Relaxed surfaces of CBBeN3 (P1)

Miller indices refer to the conventional cell with roughly a = 4.4 Å, b = 4.4 Å, c = 3.5 Å, alpha = 101.9°, beta = 65.6°, gamma = 120.0°. A slab's termination, or an adsorbate's site, needn't be the most stable one. Unless it was free, the lattice is the bulk crystal's, which may come from another functional.

A (001) slab (5 B, 5 Be, 5 C and 15 N atoms), relaxed in r2SCAN+rVV10 with the first 6 atoms held:
30
Lattice="4.3825 0 0 -2.1907 3.7954 0 0 0 26.2162" pbc="T T F"
N -0.044 0.094 13.101
N 2.054 1.142 13.121
C 0.701 1.223 13.109
N 0.097 2.435 13.107
Be 2.893 2.489 13.096
B 0.703 3.753 13.107
N -0.599 1.207 6.706
Be 2.198 1.262 6.717
B 0.008 2.526 6.71
N 1.452 2.661 6.7
N -0.832 3.71 6.72
C -2.185 3.791 6.707
B 3.644 1.245 9.913
N 0.706 1.381 9.904
N 2.804 2.429 9.923
C 1.451 2.51 9.913
N 0.847 3.722 9.91
Be -0.739 3.776 9.907
N -0.648 1.149 16.302
Be 2.148 1.203 16.3
B -0.042 2.467 16.304
N 1.403 2.604 16.296
N -0.882 3.651 16.313
C 2.148 3.733 16.304
B 3.589 1.179 19.508
N 0.652 1.314 19.508
C 1.398 2.444 19.511
N 2.75 2.362 19.509
Be -0.793 3.708 19.495
N 0.792 3.655 19.509
